Relaxed surfaces of AsSb3O6 (P-1)

Miller indices refer to the conventional cell with roughly a = 4.8 Å, b = 12.2 Å, c = 5.3 Å, alpha = 90.0°, beta = 90.0°, gamma = 90.0°. A slab's termination, or an adsorbate's site, needn't be the most stable one. Unless it was free, the lattice is the bulk crystal's, which may come from another functional.

A (010) slab (4 As, 24 O and 12 Sb atoms), relaxed in r2SCAN+rVV10 with the first 24 atoms held:
40
Lattice="4.7573 0 0 0.0553 5.349 0 0 0 37.4024" pbc="T T F"
O 0.544 1.568 11.841
O 1.473 4.267 11.799
O 2.928 0.459 13.208
O 3.856 3.158 13.167
Sb 4.406 1.441 14.06
Sb 2.364 4.09 14.076
O 3.259 2.333 15.464
O 3.393 4.991 15.605
As 4.289 4.442 17.046
Sb 2.348 1.692 17.126
O 3.854 0.627 17.859
O 3.036 3.438 17.868
O 1.776 1.911 19.535
O 0.959 4.722 19.544
Sb 2.465 3.657 20.277
As 0.524 0.907 20.357
O 1.419 0.358 21.797
O 1.554 3.016 21.938
Sb 2.449 1.259 23.326
Sb 0.406 3.908 23.342
O 0.956 2.191 24.235
O 1.885 4.89 24.194
O 3.339 1.082 25.603
O 4.268 3.781 25.562
O 0.857 1.176 7.087
O 4.719 3.983 7.353
Sb 1.622 2.91 7.661
As 4.494 0.236 8.095
O 1.272 2.47 9.546
O 0.862 5.144 9.456
Sb 2.02 0.629 10.905
Sb 4.745 3.296 10.94
Sb 0.068 2.053 26.463
Sb 2.792 4.72 26.498
O 3.95 0.205 27.946
O 3.541 2.879 27.857
As 0.319 5.112 29.307
Sb 3.19 2.439 29.742
O 0.094 1.366 30.05
O 3.955 4.173 30.315
